Relaxed structures from a DFT study of an As dangling bond (backed by one As, one Ga and one In) near the interface of Al2O3 on As-terminated In0.5Ga0.5As(001)

They can include metastable forms and reference structures, such as a clean host or a free molecule. Learned potentials proposed many of the starting structures, and made any amorphous part.

A reaction's end (Al58As56Ga24H5In24O82, net moment 1 μB), relaxed in r2SCAN:
249
Lattice="11.849 0 0 0 11.7451 0 -0.5169 -0.4714 31.2563" pbc="T T T"
As 0.923 0.741 0.217
As 7.947 2.075 0.236
As 4.139 4.715 0.21
As 8.112 7.739 0.257
As 10.647 4.847 0.404
H 5.244 5.742 0.402
As 0.671 6.51 0.496
As 3.467 9.364 0.643
As 9.593 9.7 0.639
In 11.801 2.764 1.554
In 5.792 8.725 1.551
Ga 2.647 11.483 1.598
Ga 8.518 0.013 1.735
In 5.72 2.952 1.673
Ga 2.622 5.722 1.9
Ga 9.001 5.948 1.86
In 11.689 8.62 1.88
As 4.103 1.319 3.005
As 10.079 1.397 3.1
As 7.383 4.426 3.106
As 4.179 7.202 3.178
As 7.247 10.185 3.203
As 1.412 4.124 3.293
As 1.39 10.148 3.295
As 10.131 7.299 3.512
In 5.648 -0.068 4.631
Ga 8.685 2.843 4.564
Ga 2.845 2.736 4.667
In 5.711 5.729 4.681
Ga 2.8 8.654 4.663
In 11.583 11.635 4.656
In 11.713 5.655 4.767
Ga 8.644 8.767 4.758
As 1.415 1.309 6.118
As 7.314 1.379 6.066
As 10.013 4.244 6.149
As 4.114 10.168 6.133
As 4.162 4.219 6.153
As 1.443 7.205 6.154
As 7.276 7.243 6.152
As 10.03 10.2 6.188
Ga 8.661 -0.068 7.581
In 5.757 2.788 7.632
In 11.668 2.794 7.582
Ga 2.785 5.722 7.577
Ga 8.662 5.768 7.586
In 5.701 8.715 7.63
In 11.654 8.679 7.6
Ga 2.75 11.602 7.612
As 10.048 1.351 9.05
As 1.4 4.295 9.043
As 4.131 1.323 9.083
As 7.315 4.311 9.084
As 4.107 7.196 9.053
As 10.026 7.226 9.065
As 1.387 10.151 9.089
As 7.32 10.203 9.057
In 11.639 -0.102 10.54
Ga 2.766 2.833 10.498
Ga 8.712 2.838 10.495
In 11.619 5.734 10.512
Ga 2.739 8.637 10.522
Ga 8.664 8.728 10.525
In 5.75 -0.112 10.575
In 5.675 5.751 10.553
As 4.155 10.083 11.946
As 1.364 1.44 11.967
As 7.36 1.422 11.998
As 10.07 4.236 12.007
As 4.108 4.252 12.039
As 1.339 7.191 11.998
As 7.267 7.253 11.977
As 10.046 10.185 12.012
Ga 2.783 -0.106 13.244
Ga 8.633 5.728 13.336
Ga 8.753 -0.002 13.461
In 5.778 2.842 13.531
Ga 2.653 5.679 13.461
In 11.615 8.683 13.484
In -0.179 2.853 13.595
In 5.689 8.661 13.555
As 1.386 10.325 14.72
As 4.114 1.269 14.776
As 9.917 7.147 14.82
As 7.337 10.315 14.846
As 3.964 7.133 14.908
As 7.362 4.393 14.997
As 10.108 1.389 15.122
As 1.365 4.305 15.162
Ga 8.573 8.704 16.203
Ga 2.725 8.898 16.187
In 5.596 -0.163 16.384
Ga 2.775 2.552 16.413
In 5.555 5.673 16.436
In 0.011 -0.052 16.547
Ga 8.719 2.955 16.51
In 11.503 5.899 16.492
As 6.503 7.939 17.511
As 0.642 8.1 17.548
As 10.612 9.552 17.562
As 4.618 3.494 17.724
H 8.428 0.328 17.756
As 2.181 0.604 17.825
As 7.324 1.369 17.794
As 4.583 9.594 17.803
As 10.049 4.52 18.252
H 3.676 7.221 18.416
O 2.968 6.557 18.531
H 2.089 7.066 18.496
Al 3.157 4.748 18.993
O 1.523 4.678 19.735
O 9.689 11.434 19.731
O 6.929 5.932 19.841
O 0.005 1.942 19.927
Al -0.045 3.734 19.852
Al 6.95 7.871 19.912
Al 8.686 5.728 19.979
Al 1.566 1.038 20.15
O 6.954 9.654 20.148
Al 7.445 1.78 20.247
O 4.638 0.434 20.25
O 8.821 7.519 20.379
Al 10.428 1.028 20.488
O 9.149 2.315 20.49
Al 8.371 10.676 20.508
O 3.92 5.185 20.594
Al 4.428 2.046 20.726
O 6.077 2.854 20.688
Al 5.679 10.887 20.663
O 2.646 2.262 20.941
Al 5.552 5.771 20.927
O 7.196 0.18 20.991
O 5.506 7.547 21.107
O 1.031 -0.209 21.23
Al 2.206 5.771 21.151
O 2.681 7.481 21.465
O 11.189 3.842 21.56
O 8.787 4.967 21.604
O 0.453 6.335 21.638
Al 9.852 8.242 21.69
O -0.301 8.838 21.881
O 9.139 9.868 21.885
Al 9.368 3.312 21.98
Al 4.176 8.33 22.033
O 4.75 10.068 22.009
O 10.466 0.75 22.285
O 6.292 5.141 22.439
Al 1.108 7.813 22.412
Al 0.637 10.355 22.384
O 4.453 2.683 22.522
Al 6.176 3.335 22.458
O 2.008 4.653 22.535
O 7.797 2.545 22.596
Al 0.216 4.927 22.647
Al 2.667 3.023 22.651
Al 7.96 5.886 22.942
O 9.287 7.164 23.002
O 1.938 9.379 23.047
Al 9.73 10.869 23.216
Al 11.368 1.807 23.397
O 1.195 2.352 23.383
Al 4.806 10.986 23.591
O 10.096 3.014 23.659
O 4.138 7.726 23.733
O 5.899 0.744 23.753
O 11.41 10.754 23.822
O 8.47 0.031 24.012
Al 7.476 1.5 24.006
O 3.535 0.513 24.112
O 1.268 7.268 24.115
O 6.166 3.133 24.32
O -0.385 5.149 24.323
O 7.109 7.052 24.258
Al 4.637 1.951 24.422
O 8.334 4.85 24.398
O 6.145 10.006 24.377
O 9.061 9.444 24.534
O 3.216 3.249 24.638
Al 8.814 7.723 24.642
Al 2.599 8.553 24.576
Al 5.412 7.169 24.805
Al 9.972 4.293 24.904
O 3.775 9.966 24.851
Al 7.723 10.459 24.972
O -0.129 1.417 25.113
Al 6.699 4.621 25.112
Al 1.518 2.389 25.234
O 5.128 5.458 25.261
Al 0.853 6.031 25.337
Al -0.148 -0.305 25.427
Al 3.021 -0.304 25.668
O 7.932 1.664 25.801
Al 3.613 4.58 25.794
O 1.353 10.724 25.93
O 2.516 5.888 25.956
O 9.592 6.956 25.96
Al 5.327 9.84 25.995
O 0.989 3.705 26.249
O 2.445 1.281 26.297
O 4.956 1.954 26.258
O 5.34 8.082 26.33
O 2.26 8.43 26.336
O 9.88 3.451 26.447
O 10.283 -0.038 26.495
Al 9.58 1.643 26.575
O 7.115 10.254 26.606
Al 6.579 2.313 26.751
O 6.833 4.08 26.757
O 0.326 6.676 26.915
O 4.415 11.1 26.882
Al 10.621 7.517 27.239
O 11.166 9.215 27.28
Al 1.154 9.54 27.349
Al 3.516 2.02 27.528
O 3.527 3.838 27.454
Al 2.173 6.967 27.484
Al 1.117 3.649 27.99
Al 10.624 10.78 28.009
Al 5.225 7.607 28.063
Al 9.707 3.688 28.29
O 3.854 6.516 28.269
Al 7.69 10.009 28.273
O 9.407 1.908 28.354
O 6.918 2.009 28.421
Al 6.771 4.824 28.353
O 6.605 6.56 28.43
O 8.397 8.453 28.384
O 0.468 11.113 28.373
O 1.859 2.121 28.621
Al 4.757 11.207 28.647
O 11.363 4.09 28.692
O 1.701 5.276 28.715
O 1.784 8.427 28.672
O 8.48 4.891 28.763
O 10.352 6.743 28.834
O 4.715 9.147 28.794
O 9.057 11.09 28.754
O 4.463 1.324 28.899
Al 3.635 4.873 28.976
O 6.549 11.167 29.021
Al 8.45 6.843 29.091
Al 8.025 0.8 29.2
O 5.438 4.079 29.224
O 2.978 11.026 29.183
Al 1.555 0.449 29.342
Al -0.073 5.721 29.349
Al 3.068 9.264 29.589
Al 5.687 2.334 29.691
H 9.503 9.425 30.467

A reaction's end (Al58As56Ga24H5In24O82, net moment 1 μB), relaxed in r2SCAN:
249
Lattice="11.849 0 0 0 11.7451 0 -0.5169 -0.4714 31.2563" pbc="T T T"
As 0.923 0.74 0.22
As 4.127 4.697 0.199
As 7.951 2.088 0.253
As 8.105 7.727 0.252
As 10.619 4.799 0.38
H 5.232 5.717 0.429
As 0.639 6.468 0.477
As 3.455 9.344 0.64
As 9.584 9.688 0.643
In 11.778 2.738 1.564
In 5.778 8.701 1.55
Ga 2.629 11.455 1.603
Ga 8.505 -0.011 1.74
In 5.701 2.917 1.673
Ga 8.983 5.91 1.842
Ga 2.594 5.688 1.888
In 11.674 8.576 1.87
As 4.086 1.28 3.006
As 10.062 1.362 3.11
As 7.361 4.391 3.104
As 4.156 7.164 3.168
As 7.235 10.149 3.206
As 1.393 4.091 3.293
As 1.366 10.105 3.291
As 10.114 7.253 3.5
Ga 8.657 2.8 4.565
In 5.625 11.629 4.631
Ga 2.819 2.688 4.663
In 5.677 5.681 4.675
Ga 2.775 8.606 4.657
In 11.554 11.578 4.657
In 11.686 5.609 4.768
Ga 8.625 8.71 4.753
As 1.392 1.25 6.111
As 7.293 1.324 6.067
As 9.99 4.188 6.149
As 7.256 7.18 6.144
As 4.09 10.114 6.129
As 4.14 4.16 6.153
As 1.423 7.149 6.153
As 10.008 10.136 6.191
In 5.727 2.719 7.634
In 11.639 2.724 7.577
Ga 2.756 5.654 7.576
Ga 8.628 5.696 7.588
In 11.631 8.61 7.603
In 5.683 8.655 7.613
Ga 2.72 11.539 7.611
Ga 8.633 11.61 7.58
As 10.027 1.27 9.047
As 1.371 4.217 9.04
As 4.105 7.12 9.032
As 4.103 1.25 9.086
As 7.295 4.221 9.094
As 9.991 7.156 9.06
As 1.367 10.077 9.092
As 7.286 10.139 9.058
Ga 8.683 2.728 10.508
Ga 2.731 2.75 10.502
In 11.561 5.634 10.499
In 5.65 5.665 10.549
Ga 2.745 8.557 10.495
Ga 8.633 8.66 10.518
In 11.604 11.556 10.546
In 5.707 11.553 10.588
As 1.342 7.083 11.921
As 1.344 1.335 11.97
As 7.323 1.316 12.028
As 10.031 4.127 12.014
As 4.082 4.169 12.035
As 7.249 7.17 11.968
As 4.137 9.983 11.967
As 9.999 10.103 12.021
Ga 8.591 5.632 13.328
Ga 2.763 11.539 13.267
Ga 2.599 5.58 13.438
In -0.19 8.592 13.38
Ga 8.687 -0.122 13.522
In 5.757 2.78 13.542
In -0.218 2.724 13.593
In 5.674 8.538 13.569
As 10.062 6.962 14.728
As 1.303 10.247 14.721
As 4.135 1.154 14.767
As 3.868 7.078 14.877
As 7.281 4.38 15.029
As 7.331 10.105 14.966
As 10.042 1.306 15.143
As 1.365 4.148 15.131
Ga 9.165 8.817 15.952
Ga 2.642 8.828 16.176
Ga 2.779 2.414 16.395
In 5.317 5.555 16.43
In 5.573 11.484 16.443
Ga 8.642 2.91 16.5
In 11.562 5.714 16.512
In -0.13 -0.229 16.584
As 0.682 7.923 17.502
H 8.425 0.29 17.749
As 4.534 3.41 17.735
As 2.074 0.494 17.79
As 7.299 1.307 17.806
As 5.851 7.872 17.763
As 10.597 9.41 17.798
As 4.191 9.77 17.863
As 9.954 4.477 18.231
H 4.836 7.062 18.573
O 2.293 6.795 19.088
H 2.784 7.622 19.143
Al 3.015 3.992 19.436
O 9.652 -0.259 19.741
O 1.367 4.54 19.722
Al -0.175 3.704 19.849
O 6.9 5.961 19.826
O 0.007 1.928 19.953
Al 8.652 5.75 19.965
Al 6.915 7.886 19.979
Al 1.6 1.064 20.101
Al 7.486 1.757 20.243
O 6.943 9.672 20.155
O 4.612 0.379 20.315
O 8.795 7.539 20.383
Al 10.42 1.042 20.51
O 9.162 2.339 20.521
Al 8.377 10.675 20.523
O 2.783 2.478 20.592
O 3.895 5.119 20.553
O 6.117 2.816 20.706
Al 2.096 6.06 20.733
Al 5.703 10.884 20.744
Al 4.515 1.992 20.77
Al 5.488 5.777 20.891
O 7.207 0.184 21.036
O 5.519 7.545 21.198
O 1.205 -0.089 21.331
O 0.358 6.499 21.531
O 11.154 3.889 21.573
O 8.765 4.995 21.588
O 2.695 7.587 21.554
Al 9.908 8.26 21.663
O -0.269 8.953 21.881
O 9.152 9.876 21.892
Al 9.363 3.357 22.006
Al 4.196 8.345 22.105
O 4.779 10.075 22.072
O 10.544 0.751 22.281
O 2.01 4.879 22.36
O 6.281 5.162 22.408
Al 1.122 7.881 22.437
Al 0.686 10.443 22.42
O 4.42 2.709 22.494
Al 6.194 3.369 22.457
Al 0.242 5.067 22.539
O 7.811 2.584 22.626
Al 2.736 3.349 22.707
Al 7.952 5.929 22.919
O 9.309 7.194 22.983
O 1.939 9.45 23.127
Al 9.761 10.866 23.234
Al -0.386 1.896 23.305
O 1.281 2.524 23.28
Al 4.809 11.024 23.626
O 5.906 0.794 23.737
O 10.112 3.003 23.662
O 4.15 7.773 23.807
O 11.426 10.767 23.856
O 8.495 0.053 24.012
Al 7.498 1.513 24.002
O 3.553 0.564 24.133
O 1.259 7.302 24.128
O 7.129 7.09 24.249
O 6.14 3.195 24.306
O -0.366 5.185 24.258
Al 4.647 2 24.417
O 8.354 4.881 24.373
O 6.158 10.059 24.403
O 9.076 9.471 24.542
O 3.252 3.386 24.601
Al 8.842 7.748 24.623
Al 2.606 8.593 24.604
Al 5.449 7.229 24.841
Al 10.007 4.314 24.865
O 3.792 10.021 24.893
O 0.031 1.454 24.985
Al 7.744 10.49 24.982
Al 6.726 4.659 25.107
Al 1.566 2.471 25.174
O 5.173 5.521 25.302
Al 0.865 6.03 25.328
Al -0.092 -0.221 25.407
Al 3.037 -0.239 25.69
O 7.914 1.694 25.802
Al 3.656 4.666 25.819
O 2.541 5.957 25.96
O 9.601 6.999 25.961
Al 5.341 9.903 26.023
O 1.382 10.801 25.973
O 1.014 3.789 26.201
O 2.476 1.38 26.271
O 4.955 2.026 26.253
O 9.897 3.487 26.428
O 5.377 8.146 26.361
O 2.259 8.488 26.356
O 10.356 0.095 26.487
Al 9.541 1.707 26.595
O 7.137 10.322 26.62
Al 6.574 2.357 26.761
O 6.863 4.115 26.754
O 0.336 6.704 26.911
O 4.435 11.174 26.907
Al 10.64 7.568 27.224
O 11.167 9.277 27.266
Al 1.158 9.598 27.362
Al 3.523 2.076 27.534
O 3.529 3.894 27.459
Al 2.18 7.022 27.482
Al 1.138 3.706 27.954
Al 10.641 10.854 27.988
Al 5.241 7.661 28.084
Al 9.721 3.749 28.283
Al 6.786 4.872 28.346
O 3.866 6.571 28.279
Al 7.701 10.065 28.283
O 9.389 1.978 28.365
O 6.907 2.051 28.43
O 6.617 6.605 28.428
O 8.391 8.508 28.407
O 0.476 11.157 28.392
O 1.855 2.168 28.606
O -0.467 4.148 28.655
O 8.496 4.95 28.75
O 1.718 5.328 28.704
O 1.779 8.474 28.683
O 9.069 11.158 28.724
Al 4.763 11.259 28.672
O 10.365 6.802 28.824
O 4.719 9.201 28.811
O 4.46 1.381 28.912
Al 3.643 4.928 28.984
O 6.558 11.214 29.041
Al 8.461 6.889 29.084
Al 8.021 0.85 29.21
O 5.449 4.136 29.222
O 2.986 11.074 29.208
Al -0.052 5.778 29.31
Al 1.561 0.498 29.353
Al 3.068 9.306 29.6
Al 5.683 2.392 29.706
H 9.489 9.427 30.471

A reaction's end (Al58As56Ga24H5In24O82, net moment 1 μB), relaxed in r2SCAN:
249
Lattice="11.849 0 0 0 11.7451 0 -0.5169 -0.4714 31.2563" pbc="T T T"
As 0.913 0.749 0.216
As 7.946 2.092 0.248
As 4.125 4.71 0.204
As 8.096 7.736 0.252
As 10.617 4.823 0.389
H 5.23 5.731 0.421
As 0.64 6.488 0.487
As 3.444 9.355 0.641
As 9.574 9.698 0.643
In 11.773 2.753 1.562
In 5.768 8.715 1.552
Ga 2.62 11.47 1.601
Ga 8.499 0.005 1.74
In 5.696 2.934 1.677
Ga 8.977 5.931 1.849
Ga 2.592 5.707 1.893
In 11.664 8.598 1.875
As 4.075 1.301 3.006
As 10.053 1.383 3.108
As 7.354 4.412 3.106
As 4.149 7.184 3.174
As 7.222 10.173 3.203
As 1.385 4.111 3.293
As 1.358 10.128 3.293
As 10.102 7.278 3.506
Ga 8.65 2.823 4.567
In 5.616 11.654 4.632
Ga 2.81 2.713 4.666
In 5.672 5.705 4.681
Ga 2.765 8.629 4.661
In 11.547 11.605 4.66
In 11.678 5.633 4.768
Ga 8.611 8.741 4.754
As 1.379 1.282 6.115
As 7.279 1.354 6.069
As 9.977 4.22 6.149
As 7.239 7.219 6.148
As 4.078 10.142 6.128
As 4.125 4.192 6.155
As 1.407 7.178 6.157
As 9.993 10.169 6.192
Ga 8.62 -0.101 7.585
In 5.715 2.756 7.635
In 11.625 2.76 7.58
Ga 2.741 5.685 7.582
Ga 8.619 5.739 7.584
In 11.61 8.642 7.604
In 5.661 8.687 7.626
Ga 2.709 11.568 7.608
As 1.352 4.255 9.048
As 4.07 7.162 9.046
As 4.088 1.285 9.081
As 10.008 1.317 9.05
As 7.274 4.28 9.083
As 9.979 7.189 9.07
As 1.347 10.114 9.085
As 7.273 10.17 9.062
In 11.594 -0.146 10.537
Ga 2.716 2.782 10.498
Ga 8.665 2.801 10.495
In 11.558 5.682 10.521
Ga 2.692 8.589 10.514
Ga 8.614 8.69 10.529
In 5.7 -0.147 10.582
In 5.636 5.722 10.552
As 4.11 10.027 11.944
As 1.325 1.376 11.976
As 7.306 1.395 11.998
As 4.058 4.215 12.02
As 10.01 4.184 12.024
As 1.289 7.144 11.986
As 7.23 7.207 11.994
As 9.993 10.148 12.005
Ga 2.74 -0.183 13.256
Ga 2.586 5.613 13.441
Ga 8.576 5.668 13.377
Ga 8.698 -0.036 13.452
In 5.732 2.836 13.528
In 11.55 8.624 13.466
In 11.615 2.781 13.593
In 5.648 8.62 13.559
As 4.06 1.247 14.748
As 1.305 10.259 14.727
As 9.878 7.098 14.832
As 7.308 10.27 14.848
As 3.909 7.056 14.891
As 10.049 1.333 15.129
As 1.313 4.237 15.144
As 7.244 4.398 15.051
Ga 2.549 8.706 16.135
Ga 8.642 8.729 16.234
In 5.673 -0.021 16.339
Ga 2.719 2.499 16.406
Ga 8.655 2.941 16.481
In 11.453 5.802 16.489
In -0.131 -0.21 16.587
In 5.392 5.649 16.572
As 4.616 9.532 17.406
As 6.509 7.894 17.501
As 0.579 8.01 17.536
H 8.449 0.305 17.747
As 4.523 3.445 17.726
As 2.098 0.517 17.759
As 7.352 1.348 17.846
As 10.518 9.466 17.769
As 9.961 4.473 18.237
H 2.307 6.234 18.332
H 4.277 9.644 18.878
O 2.493 6.783 19.098
Al 3.038 3.905 19.49
O 9.654 -0.264 19.737
O 1.393 4.493 19.716
Al -0.165 3.683 19.845
O 6.895 5.926 19.814
Al 6.924 7.855 19.924
O 0.01 1.908 19.951
Al 8.649 5.722 19.964
Al 1.589 1.024 20.076
O 6.943 9.648 20.154
O 4.657 0.31 20.305
Al 7.505 1.737 20.306
O 8.796 7.506 20.384
Al 10.431 1.023 20.517
O 9.181 2.325 20.527
Al 8.4 10.636 20.511
O 2.796 2.401 20.598
O 3.913 5.031 20.605
O 6.102 2.767 20.719
Al 2.144 6.043 20.699
Al 4.519 1.913 20.803
Al 5.762 10.863 20.816
Al 5.485 5.751 20.874
O 7.252 0.149 21.078
O 5.49 7.531 21.106
O 1.196 -0.133 21.304
O 0.377 6.471 21.498
O 2.7 7.554 21.543
O 11.162 3.871 21.571
O 8.764 4.972 21.588
Al 9.918 8.226 21.656
O -0.262 8.919 21.879
O 9.166 9.844 21.885
Al 9.375 3.343 22.008
Al 4.197 8.312 22.08
O 4.796 10.039 22.089
O 10.55 0.729 22.286
O 2.015 4.848 22.367
O 6.28 5.149 22.401
Al 1.134 7.85 22.414
Al 0.689 10.41 22.411
O 4.415 2.662 22.512
Al 6.185 3.355 22.457
Al 0.254 5.053 22.524
O 7.807 2.558 22.606
Al 2.741 3.328 22.74
Al 7.955 5.91 22.916
O 9.32 7.167 22.982
O 1.952 9.425 23.112
Al 9.764 10.836 23.232
Al -0.386 1.874 23.313
O 1.288 2.484 23.294
Al 4.81 10.988 23.644
O 5.91 0.764 23.731
O 10.112 2.983 23.662
O 4.164 7.746 23.787
O 11.432 10.739 23.85
O 8.5 0.029 24.01
Al 7.502 1.488 23.994
O 3.559 0.529 24.141
O 1.267 7.277 24.109
O -0.362 5.166 24.247
O 7.133 7.075 24.236
O 6.147 3.169 24.301
Al 4.651 1.969 24.419
O 8.354 4.859 24.369
O 6.166 10.035 24.415
O 9.081 9.449 24.54
O 3.256 3.36 24.611
Al 8.847 7.726 24.618
Al 2.611 8.564 24.592
Al 5.454 7.207 24.834
Al 10.011 4.299 24.863
O 3.796 9.987 24.901
O 0.019 1.43 24.996
Al 7.752 10.47 24.991
Al 6.73 4.632 25.108
Al 1.561 2.439 25.187
O 5.178 5.498 25.297
Al 0.867 6.016 25.313
Al -0.095 -0.251 25.406
Al 3.039 -0.27 25.697
O 7.918 1.673 25.795
Al 3.661 4.645 25.822
O 2.539 5.93 25.952
O 9.598 6.972 25.958
Al 5.349 9.875 26.034
O 1.381 10.775 25.971
O 1.008 3.758 26.207
O 2.478 1.35 26.275
O 4.959 2 26.252
O 2.255 8.459 26.344
O 9.898 3.469 26.424
O 5.381 8.117 26.359
O 10.349 0.063 26.484
Al 9.547 1.684 26.588
O 7.143 10.3 26.628
Al 6.579 2.331 26.758
O 6.864 4.09 26.755
O 0.334 6.684 26.894
O 4.44 11.149 26.909
Al 10.64 7.541 27.22
O 11.166 9.251 27.263
Al 1.156 9.569 27.355
Al 3.524 2.055 27.536
O 3.533 3.873 27.46
Al 2.174 6.995 27.475
Al 1.131 3.684 27.959
Al 10.639 10.827 27.988
Al 5.238 7.635 28.084
Al 9.72 3.728 28.277
Al 6.785 4.849 28.347
O 3.863 6.546 28.272
Al 7.703 10.042 28.293
O 6.91 2.023 28.426
O 9.391 1.957 28.358
O 6.616 6.582 28.431
O 8.394 8.485 28.407
O 0.475 11.132 28.39
O 1.857 2.149 28.606
O -0.471 4.123 28.665
O 8.495 4.927 28.75
O 1.71 5.309 28.703
O 1.78 8.45 28.675
O 9.07 11.137 28.73
Al 4.764 11.239 28.675
O 10.366 6.777 28.821
O 4.716 9.176 28.808
O 4.462 1.36 28.912
Al 3.641 4.907 28.985
O 6.558 11.19 29.048
Al 8.462 6.868 29.087
Al 8.025 0.831 29.213
O 5.449 4.111 29.223
O 2.984 11.055 29.201
Al 1.557 0.478 29.349
Al -0.059 5.752 29.328
Al 3.064 9.288 29.595
Al 5.687 2.369 29.704
H 9.482 9.434 30.472
